Relaxed structures from a DFT study of Na on In's site in InAl7N8 (Cm)

They can include metastable forms and reference structures, such as a clean host or a free molecule. Learned potentials proposed many of the starting structures, and made any amorphous part.

A periodic cell (Al56In7N64Na, charge -1, atomic moments summing to 0.7 μB), relaxed in r2SCAN:
128
Lattice="-10.1702 -6.3149 -0.003 10.1702 -6.3149 0.003 0.0301 -6.3149 10.9582" pbc="T T T"
In -5.079 -9.474 0.004
N -2.974 -9.472 0.002
N 1.931 -9.462 0.028
Al -5.17 -6.315 0.04
N -3.177 -6.315 0.028
N 2.12 -6.315 0.008
Al 5.067 -6.315 0.046
N 7.009 -6.316 0.026
In -5.082 -3.158 0.004
N -2.977 -3.157 0.002
N 1.93 -3.167 0.027
Al -0.03 -9.499 0.062
Al -0.027 -3.134 0.057
Al -2.487 -11.055 0.949
Al 2.518 -11.084 0.939
Al -7.65 -7.861 0.935
N -0.666 -10.905 1.032
N -0.662 -7.994 1.016
Al -2.542 -7.894 0.951
Al 2.546 -7.897 0.956
Al 7.676 -7.889 0.952
N -5.746 -7.798 1.028
N 4.423 -7.777 1.02
N 4.422 -4.852 1.02
N -5.746 -4.833 1.029
Al -2.542 -4.735 0.951
Al 2.546 -4.733 0.956
N -0.661 -4.636 1.014
N -0.67 -1.731 1.034
Al -0.01 -11.047 2.721
Al -0.007 -1.579 2.724
N -3.18 -11.072 2.765
Al 5.078 -11.066 2.759
N 1.913 -11.033 2.773
N -8.258 -7.911 2.77
Al -5.092 -7.879 2.757
N -3.174 -7.876 2.77
Al -0.011 -7.916 2.756
N 1.907 -7.911 2.768
Al 5.081 -7.874 2.757
N 6.989 -7.872 2.767
N -3.174 -4.753 2.769
Al 5.082 -4.755 2.757
Al -0.01 -4.713 2.755
N 1.907 -4.719 2.768
N -0.702 -9.472 3.536
N -5.788 -6.314 3.527
N 4.374 -6.315 3.527
N -0.702 -3.155 3.534
Al -2.484 -12.63 3.648
Al 2.488 -12.629 3.649
Al -7.579 -9.466 3.649
Al -2.589 -9.479 3.647
Al 7.58 -9.465 3.649
N -0.569 -12.63 3.676
N -5.656 -9.475 3.669
Al 2.592 -9.478 3.651
N 4.515 -9.468 3.672
Al -2.489 -6.315 3.656
N -0.567 -6.314 3.675
Al 2.487 -6.315 3.653
In -5.059 -12.63 5.474
N -2.948 -12.63 5.486
Al -0.005 -12.63 5.511
N 1.948 -12.629 5.511
In -10.145 -9.47 5.476
N -8.035 -9.474 5.487
Al -5.09 -9.473 5.513
N -3.138 -9.471 5.507
In 0.027 -9.477 5.479
N 2.137 -9.471 5.49
Al 5.08 -9.471 5.516
N 7.033 -9.473 5.509
In -5.061 -6.315 5.478
N -2.948 -6.315 5.492
Al -0.003 -6.315 5.524
N 1.946 -6.315 5.511
Al -2.518 -14.206 6.436
Al 2.564 -14.209 6.438
Al -2.518 -11.053 6.437
Al 7.647 -11.052 6.446
Al -7.602 -11.049 6.438
Al 2.565 -11.05 6.438
Al -2.522 -7.894 6.443
Al 2.569 -7.896 6.441
N -0.638 -14.095 6.498
N -0.639 -11.166 6.499
N -5.724 -10.938 6.491
N 4.444 -10.937 6.496
N -5.728 -8.007 6.494
N 4.446 -8.007 6.494
N -0.64 -7.782 6.51
N -0.641 -4.851 6.513
N -3.16 -14.228 8.24
Al 0.007 -14.187 8.242
N 1.924 -14.189 8.246
Al 5.087 -14.23 8.241
N -8.24 -11.061 8.24
Al 0.006 -11.073 8.242
N 1.924 -11.07 8.245
Al -5.076 -11.035 8.235
N -3.16 -11.031 8.241
Al 5.087 -11.029 8.24
N 6.998 -11.03 8.246
N -3.172 -7.916 8.243
N 1.93 -7.883 8.242
Al 5.094 -7.909 8.238
Al 0.032 -17.351 8.256
Al 0.031 -7.907 8.252
N -0.739 -6.315 8.886
N -0.7 -12.63 9.004
N -5.779 -9.474 9.002
N 4.392 -9.471 9.005
Al -2.477 -15.786 9.139
N -0.557 -15.777 9.146
Al 2.505 -15.786 9.146
N -5.63 -12.63 9.121
Al -2.595 -12.63 9.141
Al 2.609 -12.629 9.138
N 4.529 -12.629 9.146
Al 7.554 -12.63 9.145
Al -2.478 -9.473 9.14
N -0.557 -9.482 9.147
Al 2.505 -9.473 9.145
Al -7.57 -12.63 9.164
N -7.95 -12.63 10.95
Na 0.034 -6.319 10.917
In 0.037 -12.631 10.957

A periodic cell (Al56In7N64Na, charge +3, atomic moments summing to 0.4 μB), relaxed in r2SCAN:
128
Lattice="-10.1702 -6.3149 -0.003 10.1702 -6.3149 0.003 0.0301 -6.3149 10.9582" pbc="T T T"
In -5.056 -9.453 0.025
N -2.912 -9.527 0.024
N 1.929 -9.495 0.028
Al -5.105 -6.315 0.048
N -3.148 -6.315 0.034
In 0.024 -6.315 0.02
N 2.158 -6.315 0.001
N 6.938 -6.315 0.009
In -5.056 -3.176 0.023
N -2.911 -3.103 0.024
N 1.929 -3.134 0.028
Al 4.954 -6.315 0.14
N -8.514 -6.315 0.19
N -0.527 -11.298 0.891
N -0.527 -1.332 0.893
N 0.317 -12.63 0.984
Al -2.56 -11.119 0.961
Al 2.497 -11.033 1.014
N -0.627 -8.089 0.97
Al -7.674 -7.911 1.012
Al -2.512 -7.913 0.953
Al 2.532 -7.907 0.97
N -5.802 -7.76 1.001
N 4.406 -7.816 1.035
Al 7.61 -7.826 0.965
N -5.801 -4.869 1
N 4.406 -4.813 1.036
Al -2.512 -4.716 0.953
Al 2.532 -4.722 0.97
N -0.626 -4.54 0.97
N -3.169 -11.091 2.747
N -3.188 -7.886 2.74
Al -0.008 -7.938 2.73
N -3.188 -4.744 2.74
Al -0.008 -4.692 2.731
Al 0.026 -14.136 2.762
Al 0.027 -11.124 2.761
Al 5.06 -11.069 2.753
N 1.914 -11.025 2.806
N -8.256 -7.92 2.804
Al -5.11 -7.875 2.75
N 1.898 -7.913 2.762
Al 5.073 -7.877 2.772
N 7.001 -7.854 2.75
Al 5.073 -4.753 2.772
N 1.898 -4.716 2.763
N -0.721 -9.527 3.437
N -0.721 -3.103 3.438
N -5.79 -6.314 3.522
N 4.373 -6.315 3.525
Al -2.609 -9.484 3.631
Al 7.562 -9.461 3.633
Al -2.508 -6.315 3.627
N -0.582 -6.315 3.615
Al 2.482 -6.315 3.644
Al -2.499 -12.63 3.687
N -0.594 -12.63 3.718
Al 2.501 -12.63 3.68
Al -7.579 -9.485 3.666
N -5.657 -9.477 3.661
Al 2.592 -9.46 3.668
N 4.513 -9.467 3.664
In -0.009 -9.502 5.404
In -0.009 -3.128 5.404
N -2.961 -12.63 5.508
Al -0.024 -12.63 5.546
N 1.926 -12.63 5.521
N -8.07 -9.484 5.487
Al -5.09 -9.485 5.497
N -3.137 -9.479 5.496
N 2.1 -9.461 5.489
Al 5.081 -9.459 5.5
N 7.033 -9.466 5.499
In -5.074 -6.315 5.473
N -2.963 -6.315 5.467
Al -0.007 -6.315 5.466
N 1.937 -6.315 5.5
In 5.103 -6.315 5.48
Al 2.535 -14.217 6.42
Al -7.59 -11.054 6.399
Al 7.63 -11.057 6.411
Al 2.536 -11.042 6.42
Al -2.541 -7.888 6.408
Al 2.581 -7.891 6.402
Al -2.534 -14.206 6.452
N -0.647 -14.11 6.514
Al -2.534 -11.053 6.451
N -0.648 -11.149 6.514
N -5.725 -10.939 6.502
N 4.41 -10.923 6.457
N -5.761 -8.021 6.454
N 4.446 -8.005 6.505
N -0.658 -7.779 6.454
N -0.658 -4.851 6.455
Al 0.104 -17.225 8.083
Al 0.105 -8.035 8.082
Al 0.022 -14.174 8.24
Al 0.021 -11.086 8.24
N -8.231 -11.05 8.229
N 6.961 -11.015 8.222
Al 5.026 -10.917 8.169
Al -5.144 -8.028 8.165
N -3.208 -7.93 8.22
N 1.939 -7.895 8.231
Al -5.115 -14.195 8.257
N -3.185 -14.221 8.27
N 1.949 -14.19 8.259
Al -5.115 -11.065 8.257
N 1.949 -11.069 8.259
N -3.185 -11.038 8.27
N -0.681 -12.63 9.022
N -5.783 -9.503 9.037
N 4.387 -9.441 9.041
Al -2.49 -15.792 9.131
N -0.559 -15.822 9.122
Al -7.723 -12.63 9.145
Al -2.572 -12.63 9.143
Al 2.633 -12.63 9.131
N 4.676 -12.63 9.133
Al 6.729 -12.63 9.106
Al -2.49 -9.468 9.131
N -0.559 -9.437 9.121
Al 2.521 -15.782 9.154
N -5.771 -12.629 9.206
Al 2.521 -9.477 9.154
Na 9.251 -12.631 10.067
Al 0.055 -15.88 10.944
Al 0.055 -9.38 10.944

A periodic cell (Al56In7N64Na, atomic moments summing to 1.4 μB), relaxed in r2SCAN:
128
Lattice="-10.1702 -6.3149 -0.003 10.1702 -6.3149 0.003 0.0301 -6.3149 10.9582" pbc="T T T"
In -5.088 -9.468 -0.001
N -2.973 -9.477 0.007
Al 0.003 -9.465 0.01
N 1.936 -9.469 0.028
N -8.025 -6.314 0.022
Al -5.147 -6.315 0.04
N -3.17 -6.315 0.03
N 2.115 -6.315 0.011
Al 5.061 -6.315 0.037
N 7.02 -6.315 0.031
Na 10.137 -6.313 0.022
In -5.088 -3.162 -0.001
N -2.972 -3.153 0.008
Al 0.002 -3.163 0.01
N 1.936 -3.161 0.028
Al -7.637 -7.868 0.949
Al -2.567 -11.057 0.953
Al 2.533 -11.076 0.951
N -0.662 -8.014 1.009
Al -2.548 -7.897 0.955
Al 2.552 -7.892 0.959
Al 7.605 -7.886 0.956
N -5.743 -7.792 1.029
N 4.43 -7.779 1.018
N 4.43 -4.851 1.018
N -5.743 -4.838 1.028
Al -2.547 -4.733 0.955
Al 2.551 -4.737 0.959
N -0.661 -4.616 1.008
N -0.685 -10.858 1.079
N -0.684 -1.768 1.076
Al -0.004 -4.717 2.75
Al 0.028 -14.204 2.789
N -3.183 -11.072 2.767
Al 0.029 -11.055 2.791
Al 5.082 -11.065 2.764
N 1.922 -11.036 2.78
N -8.249 -7.909 2.777
Al -5.088 -7.879 2.761
N -3.171 -7.878 2.768
Al -0.004 -7.913 2.75
N 1.909 -7.913 2.767
Al 5.073 -7.874 2.762
N 6.988 -7.872 2.769
N -3.171 -4.752 2.768
Al 5.073 -4.755 2.763
N 1.909 -4.717 2.767
N -0.706 -9.484 3.513
N -5.776 -6.315 3.531
N 4.376 -6.315 3.53
N -0.707 -3.146 3.512
Al -2.496 -12.63 3.656
N -0.57 -12.63 3.678
Al 2.51 -12.63 3.663
Al -7.57 -9.473 3.657
N -5.652 -9.474 3.67
Al -2.602 -9.477 3.653
Al 2.601 -9.471 3.66
N 4.518 -9.47 3.672
Al 7.568 -9.468 3.656
Al -2.486 -6.315 3.655
N -0.565 -6.315 3.659
Al 2.488 -6.315 3.657
In -5.065 -12.63 5.481
N -2.951 -12.63 5.486
Al -0.001 -12.63 5.528
N 1.948 -12.63 5.512
In -10.144 -9.471 5.48
N -8.037 -9.472 5.485
Al -5.09 -9.475 5.519
N -3.138 -9.474 5.506
In 0.026 -9.476 5.484
N 2.134 -9.473 5.488
Al 5.08 -9.47 5.522
N 7.033 -9.471 5.509
In -5.055 -6.315 5.487
N -2.944 -6.315 5.487
Al -0.005 -6.315 5.52
N 1.945 -6.315 5.506
Al -2.524 -14.207 6.438
Al 2.568 -14.211 6.44
Al -7.608 -11.052 6.441
Al -2.524 -11.053 6.438
Al 7.652 -11.053 6.445
Al 2.568 -11.048 6.441
Al -2.517 -7.892 6.442
Al 2.563 -7.893 6.444
N -0.643 -14.095 6.495
N -0.644 -11.166 6.496
N -5.728 -10.938 6.495
N 4.445 -10.936 6.498
N -5.726 -8.009 6.496
N 4.442 -8.006 6.498
N -0.638 -7.786 6.492
N -0.639 -4.845 6.493
N -3.165 -14.228 8.243
Al 0.006 -14.19 8.238
N 1.921 -14.19 8.246
Al 5.094 -14.227 8.242
N -8.246 -11.065 8.24
Al 0.006 -11.07 8.238
N 1.921 -11.069 8.246
Al -5.083 -11.04 8.239
N -3.165 -11.032 8.244
Al 5.094 -11.032 8.242
N 7.002 -11.029 8.246
N -3.169 -7.916 8.243
N 1.924 -7.88 8.243
Al 5.087 -7.905 8.242
Al 0.008 -7.856 8.259
Al 0.009 -4.774 8.26
N -0.702 -12.63 9.004
N -5.778 -9.473 9.002
N 4.392 -9.471 9.004
N -0.72 -6.315 8.957
Al -2.48 -15.79 9.132
N -0.558 -15.783 9.143
Al 2.506 -15.792 9.13
N -5.653 -12.63 9.14
Al -2.596 -12.63 9.134
Al 2.607 -12.63 9.136
N 4.526 -12.629 9.148
Al 7.613 -12.63 9.129
Al -2.48 -9.47 9.133
N -0.558 -9.477 9.142
Al 2.505 -9.467 9.13
Al -7.598 -12.63 9.164
In 0.036 -12.63 10.952

A periodic cell (Al56In7N64Na, charge +1, atomic moments summing to 2.1 μB), relaxed in r2SCAN:
128
Lattice="-10.1702 -6.3149 -0.003 10.1702 -6.3149 0.003 0.0301 -6.3149 10.9582" pbc="T T T"
N -2.964 -9.475 0.006
Al 0.006 -9.454 0.01
N 1.937 -9.467 0.024
N -8.003 -6.314 0.012
Al -5.111 -6.315 0.033
N -3.155 -6.315 0.025
N 2.126 -6.316 0.009
Al 5.058 -6.315 0.034
N 7.029 -6.315 0.02
N -2.962 -3.155 0.008
Al 0.005 -3.172 0.011
N 1.937 -3.163 0.023
Al -2.564 -11.058 0.952
Al 2.532 -11.037 0.968
N -0.654 -8.013 1.01
Al -7.639 -7.908 0.965
Al -2.536 -7.895 0.956
Al 2.559 -7.888 0.959
Al 7.611 -7.886 0.955
N -5.754 -7.779 1.012
N 4.438 -7.781 1.015
N -5.754 -4.852 1.011
N 4.437 -4.849 1.015
Al -2.535 -4.736 0.956
Al 2.559 -4.742 0.959
N -0.653 -4.618 1.008
N -0.676 -10.868 1.063
N -0.673 -1.755 1.058
Al 0.022 -14.206 2.786
N -3.175 -11.074 2.762
Al 0.023 -11.054 2.791
N 1.919 -11.034 2.776
N -8.251 -7.912 2.772
Al -5.092 -7.875 2.757
N -3.176 -7.878 2.76
Al 0.002 -7.91 2.752
N 1.914 -7.913 2.763
Al 5.079 -7.874 2.76
N 6.997 -7.87 2.765
Al -5.092 -4.755 2.758
N -3.176 -4.752 2.76
Al 5.078 -4.756 2.76
Al 0.002 -4.72 2.751
N 1.914 -4.718 2.763
N -0.707 -9.48 3.511
N -5.783 -6.315 3.526
N 4.38 -6.315 3.526
N -0.707 -3.151 3.51
Al -2.602 -9.474 3.649
Al -2.49 -6.315 3.649
Al -2.489 -12.63 3.658
N -0.565 -12.63 3.676
Al 2.507 -12.631 3.664
Al -7.566 -9.478 3.655
N -5.648 -9.473 3.663
Al 2.604 -9.467 3.658
N 4.522 -9.471 3.665
Al 7.568 -9.47 3.651
N -0.567 -6.315 3.661
Al 2.492 -6.315 3.654
In -5.058 -12.63 5.476
N -2.946 -12.63 5.485
Al 0 -12.63 5.527
N 1.949 -12.63 5.509
In -10.146 -9.469 5.473
N -8.039 -9.476 5.482
Al -5.086 -9.474 5.514
N -3.133 -9.472 5.503
In 0.025 -9.477 5.477
N 2.132 -9.47 5.485
Al 5.084 -9.471 5.517
N 7.037 -9.473 5.505
In -5.058 -6.316 5.481
N -2.945 -6.315 5.482
Al 0.001 -6.315 5.513
N 1.947 -6.315 5.508
Al -2.52 -14.207 6.434
Al 2.569 -14.212 6.434
Al -2.521 -11.053 6.434
Al 7.644 -11.053 6.435
Al -7.598 -11.05 6.428
Al 2.569 -11.049 6.434
Al -2.525 -7.892 6.433
Al 2.571 -7.895 6.431
N -0.64 -14.098 6.495
N -0.64 -11.163 6.496
N -5.724 -10.938 6.493
N 4.445 -10.935 6.493
N -5.725 -8.009 6.491
N 4.446 -8.007 6.495
N -0.641 -7.779 6.5
N -0.641 -4.852 6.501
Al 0.037 -17.348 8.234
N -3.159 -14.225 8.242
Al 0.016 -14.185 8.234
N 1.93 -14.19 8.243
N -8.238 -11.064 8.241
Al 0.015 -11.075 8.234
N 1.93 -11.07 8.243
Al -5.073 -11.032 8.233
N -3.159 -11.035 8.243
Al 5.092 -11.029 8.233
N 7.006 -11.029 8.242
Al -5.078 -7.915 8.23
N -3.164 -7.916 8.239
Al 0.036 -7.91 8.233
N 1.932 -7.881 8.244
Al 5.096 -7.913 8.236
N -0.723 -6.314 8.896
N -0.688 -12.63 9.003
N -5.77 -9.473 9.003
N 4.399 -9.472 9.005
Al -2.48 -15.785 9.13
N -0.553 -15.784 9.142
Al 2.519 -15.782 9.13
Al -7.569 -12.63 9.118
N -5.646 -12.63 9.143
Al -2.578 -12.63 9.13
Al 2.616 -12.63 9.133
N 4.54 -12.629 9.143
Al 7.551 -12.63 9.124
Al -2.479 -9.475 9.131
N -0.553 -9.476 9.141
Al 2.518 -9.478 9.13
Na 10.164 -12.626 10.935
In -5.05 -15.783 10.954
In 0.046 -12.63 10.952
In -5.049 -9.478 10.955

A periodic cell (Al28In3N32Na, charge +4), relaxed in HSE06:
64
Lattice="-5.0701 6.3149 5.4776 5.0701 6.3149 -5.4776 -5.1002 6.3149 -5.4806" pbc="T T T"
Al 0.015 11.156 -8.225
N -0.732 9.581 -7.51
Al -2.584 9.549 -7.3
Al -2.522 12.63 -7.286
Al -2.584 15.712 -7.3
N -0.613 12.63 -7.247
In -0.008 9.437 -5.571
N 1.836 6.315 -5.479
Al -5.039 9.374 -5.512
N 2.128 9.409 -5.454
N -3.138 9.477 -5.466
In -5.075 12.63 -5.472
N -2.975 12.63 -5.457
N -3.138 15.783 -5.466
Al -5.039 15.886 -5.512
N -3.44 6.315 -5.306
Al -0.115 6.315 -5.35
N -4.785 6.315 -4.553
N -5.596 7.616 -4.639
N -5.734 10.841 -4.557
N -5.734 14.419 -4.556
N -5.595 17.645 -4.64
N -0.749 7.802 -4.486
Al 2.536 7.817 -4.541
Al -2.624 7.926 -4.476
Al -2.553 11.064 -4.517
Al -2.553 14.196 -4.517
N -0.649 11.156 -4.449
Al 0.206 10.658 -2.963
N 1.889 4.773 -2.752
N 1.889 7.858 -2.752
Al -5.18 10.899 -2.819
Al -5.18 14.361 -2.819
N -3.174 4.7 -2.674
Al -0.039 4.806 -2.737
Al -5.055 7.789 -2.747
Al -0.039 7.824 -2.736
N -3.174 7.93 -2.674
N -3.245 11.03 -2.723
N -3.245 14.23 -2.724
N -5.802 9.364 -2.033
N -0.717 6.315 -1.936
Al -2.517 3.135 -1.822
N -0.579 3.148 -1.834
Al -2.594 6.315 -1.818
Al -2.517 9.495 -1.822
N -0.579 9.483 -1.834
Al -7.686 12.63 -1.825
N -5.619 12.63 -1.82
Al -3.49 12.63 -1.846
Na -0.867 12.631 -1.062
In -5.078 9.508 -0.094
Al -5.074 6.315 0.043
N -3.125 6.315 0.038
N -2.942 9.537 0.024
Al -2.487 4.714 0.883
Al -2.487 7.916 0.883
Al -2.534 11.129 0.937
N -5.719 7.79 1.029
Al -7.694 11.02 1.001
N -5.819 11.143 0.992
Al -4.864 8.288 2.515
N -3.104 4.735 2.76
N -3.103 7.896 2.761

A periodic cell (Al28In3N32Na, charge +3, net moment 1 μB), relaxed in HSE06:
64
Lattice="-5.0701 6.3149 5.4776 5.0701 6.3149 -5.4776 -5.1002 6.3149 -5.4806" pbc="T T T"
Al 0.022 11.147 -8.212
N -0.728 9.575 -7.5
Al -2.593 9.532 -7.321
Al -2.521 12.63 -7.292
N -0.61 12.63 -7.253
Al -2.593 15.728 -7.321
Al -5.043 9.368 -5.527
In 0.002 9.446 -5.546
N 2.139 9.4 -5.466
N -3.141 9.471 -5.476
In -5.083 12.63 -5.483
N -2.984 12.63 -5.467
N -3.141 15.789 -5.476
Al -5.043 15.892 -5.527
Al -0.113 6.315 -5.362
N -3.426 6.315 -5.292
N -5.588 7.626 -4.607
N -5.735 10.838 -4.566
N -5.735 14.422 -4.566
N -5.587 17.634 -4.607
N -4.771 6.315 -4.533
N -0.747 7.797 -4.493
Al 2.533 7.822 -4.532
Al -2.618 7.927 -4.479
Al -2.546 11.063 -4.533
N -0.649 11.149 -4.485
Al -2.546 14.197 -4.533
Al 0.135 10.916 -2.869
N 1.895 4.775 -2.752
N 1.895 7.855 -2.752
Al -5.187 10.902 -2.821
Al -5.187 14.358 -2.821
N -3.162 4.695 -2.672
Al -0.033 4.768 -2.746
Al -5.048 7.799 -2.734
N -3.162 7.935 -2.672
Al -0.033 7.862 -2.746
N -3.251 11.025 -2.742
N -3.251 14.235 -2.742
N -0.7 6.315 -1.958
N -5.798 9.37 -2.023
N -0.563 3.108 -1.855
N -0.564 9.522 -1.854
Al -3.471 12.63 -1.864
Al -2.499 3.122 -1.83
Al -2.577 6.315 -1.823
Al -2.499 9.509 -1.83
Al -7.722 12.63 -1.837
N -5.606 12.63 -1.827
Na -0.956 12.63 -0.927
In -5.068 9.499 -0.068
Al -5.081 6.315 0.03
N -3.122 6.315 0.03
N -2.931 9.546 0.012
N -3.231 12.63 -0.002
Al -2.496 4.705 0.887
Al -2.495 7.926 0.887
Al -2.537 11.123 0.945
N -5.719 7.797 0.993
Al -7.688 11.018 0.999
N -5.817 11.148 0.984
Al -4.935 8.029 2.609
N -3.083 4.727 2.738
N -3.083 7.903 2.738

A periodic cell (Al28In3N32Na, charge -1, net moment 1 μB), relaxed in HSE06:
64
Lattice="-5.0701 6.3149 5.4776 5.0701 6.3149 -5.4776 -5.1002 6.3149 -5.4806" pbc="T T T"
Al -0.023 11.049 -8.19
N -0.728 9.476 -7.433
Al -2.619 9.477 -7.314
Al -2.509 12.633 -7.3
N -0.589 12.634 -7.274
Al -2.621 15.792 -7.315
N -2.903 6.319 -5.479
Al -0.087 6.32 -5.451
N 1.891 6.319 -5.457
Al -5.099 9.448 -5.465
N -3.157 9.477 -5.459
In 0.005 9.469 -5.486
N 2.109 9.47 -5.478
In -5.08 12.633 -5.481
N -2.974 12.634 -5.466
Al -5.099 15.822 -5.464
N -3.156 15.791 -5.459
Al -0.029 12.633 -5.424
N -0.661 7.803 -4.455
Al -2.56 7.862 -4.544
Al 2.528 7.88 -4.528
N -5.747 10.93 -4.483
Al -2.536 11.051 -4.519
N -0.657 11.149 -4.479
Al -2.535 14.217 -4.518
N -5.745 14.337 -4.483
N -5.786 8.063 -4.416
N -5.785 17.206 -4.416
N -3.181 4.727 -2.708
Al -0.02 4.755 -2.721
N 1.894 4.767 -2.706
Al -5.092 7.905 -2.712
N -3.18 7.911 -2.708
Al -0.019 7.885 -2.721
N 1.895 7.871 -2.704
Al -5.102 11.035 -2.73
N -3.193 11.029 -2.719
Al -0.03 11.113 -2.703
Al -5.101 14.233 -2.73
N -3.193 14.239 -2.719
N -5.799 9.478 -1.956
N -0.746 12.634 -2.008
N -0.712 6.32 -1.95
Al -2.496 3.16 -1.833
N -0.576 3.16 -1.82
Al -2.603 6.319 -1.822
Al -2.498 9.478 -1.831
N -0.578 9.478 -1.82
Al -7.612 12.635 -1.802
N -5.661 12.634 -1.848
Al -2.567 12.634 -1.828
N -3.141 6.319 0.035
In -5.065 9.484 -0.009
N -2.961 9.483 0.001
Na -10.156 12.635 -0.009
Al -7.63 11.091 0.934
Al -2.54 11.074 0.95
Al -2.532 4.727 0.957
N -5.726 7.803 0.998
Al -2.53 7.91 0.958
N -5.73 11.152 1.022
N -3.17 4.751 2.755
Al -5.1 7.84 2.775
N -3.17 7.889 2.755

A periodic cell (Al28In3N32Na, charge -2), relaxed in HSE06:
64
Lattice="-5.0701 6.3149 5.4776 5.0701 6.3149 -5.4776 -5.1002 6.3149 -5.4806" pbc="T T T"
Al -0.05 11.036 -8.236
N -0.731 9.463 -7.419
Al -2.622 9.475 -7.308
Al -2.506 12.629 -7.308
N -0.591 12.63 -7.277
Al -2.622 15.785 -7.308
N 1.88 6.316 -5.454
N -3.161 9.481 -5.454
In 0.01 9.46 -5.482
N 2.109 9.47 -5.48
In -5.073 12.63 -5.492
N -2.967 12.629 -5.468
N -3.161 15.778 -5.454
Al -0.091 6.316 -5.44
Al -5.129 9.429 -5.424
Al -0.034 12.629 -5.433
Al -5.129 15.831 -5.424
Al -2.576 7.859 -4.546
Al 2.586 7.877 -4.533
N -5.747 10.954 -4.484
Al -2.538 11.047 -4.516
N -0.658 11.144 -4.479
Al -2.538 14.212 -4.516
N -5.747 14.306 -4.484
N -0.671 7.802 -4.448
N -5.77 8.046 -4.438
N -5.77 17.214 -4.438
Al -5.119 7.909 -2.76
N -3.189 4.721 -2.709
Al -0.019 4.748 -2.719
N 1.894 4.761 -2.707
N -3.188 7.909 -2.708
Al -0.017 7.882 -2.718
N 1.895 7.869 -2.706
Al -5.11 11.031 -2.733
N -3.197 11.023 -2.716
Al -0.036 11.104 -2.699
Al -5.11 14.228 -2.733
N -3.197 14.237 -2.716
N -0.72 6.315 -1.955
N -0.753 12.629 -2.024
N -5.8 9.481 -1.942
Al -2.499 3.162 -1.832
N -0.58 3.16 -1.814
Al -2.616 6.314 -1.83
Al -2.5 9.468 -1.83
N -0.581 9.47 -1.815
Al -7.608 12.63 -1.802
N -5.661 12.629 -1.844
Al -2.571 12.63 -1.818
N -3.146 6.315 0.032
In -5.061 9.485 -0.004
N -2.962 9.474 0
Na -10.152 12.63 -0.018
N -7.961 12.63 -0.007
Al -7.646 11.085 0.932
Al -2.484 11.069 0.944
Al -2.527 4.725 0.956
N -5.728 7.8 0.998
Al -2.527 7.905 0.957
N -5.74 11.144 1.029
N -3.172 4.746 2.756
Al -5.107 7.84 2.778
N -3.173 7.884 2.756

A periodic cell (Al28In3N32Na, charge -1, net moment 1 μB), relaxed in HSE06:
64
Lattice="-5.0701 6.3149 5.4776 5.0701 6.3149 -5.4776 -5.1002 6.3149 -5.4806" pbc="T T T"
Al -0.044 11.045 -8.242
N -0.724 9.473 -7.416
Al -2.61 9.485 -7.296
Al -2.506 12.63 -7.304
N -0.591 12.63 -7.275
Al -2.611 15.775 -7.296
In 0.002 9.47 -5.475
N 2.1 9.477 -5.47
In -5.075 12.629 -5.487
N -2.969 12.63 -5.464
Al -0.089 6.315 -5.429
N 1.896 6.314 -5.446
Al -5.124 9.44 -5.414
N -3.158 9.484 -5.448
Al -0.027 12.629 -5.437
Al -5.124 15.819 -5.415
N -3.158 15.775 -5.448
Al -2.576 7.861 -4.543
Al 2.586 7.886 -4.525
N -5.763 8.034 -4.456
N -5.745 10.955 -4.473
Al -2.55 11.047 -4.518
Al -2.55 14.212 -4.518
N -5.744 14.304 -4.473
N -5.762 17.225 -4.456
N -0.67 7.804 -4.449
N -0.664 11.167 -4.44
Al -5.113 7.9 -2.764
N -3.186 4.719 -2.71
Al -0.014 4.759 -2.718
N 1.898 4.758 -2.704
N -3.186 7.91 -2.709
Al -0.014 7.87 -2.718
N 1.899 7.871 -2.704
Al -5.111 11.024 -2.727
N -3.191 11.024 -2.711
Al 0.018 11.009 -2.714
Al -5.111 14.235 -2.726
N -3.191 14.235 -2.711
N -0.78 12.63 -2.104
N -0.72 6.315 -1.948
N -5.795 9.471 -1.939
Al -2.506 3.171 -1.822
N -0.581 3.168 -1.804
Al -2.616 6.314 -1.83
Al -2.506 9.458 -1.822
N -0.581 9.461 -1.804
Al -7.582 12.63 -1.796
N -5.646 12.629 -1.835
Al -2.693 12.63 -1.808
N -3.147 6.315 0.035
In -5.068 9.475 0.002
N -2.97 9.468 0.007
N -7.971 12.63 -0.012
Al -7.646 11.083 0.935
Al -2.52 4.73 0.954
N -5.734 7.777 1.037
Al -2.52 7.9 0.954
N -5.741 11.14 1.029
Al -2.484 11.058 0.953
N -3.157 4.745 2.767
Al -5.052 7.935 2.764
N -3.158 7.885 2.767
Na -5.059 6.315 5.418
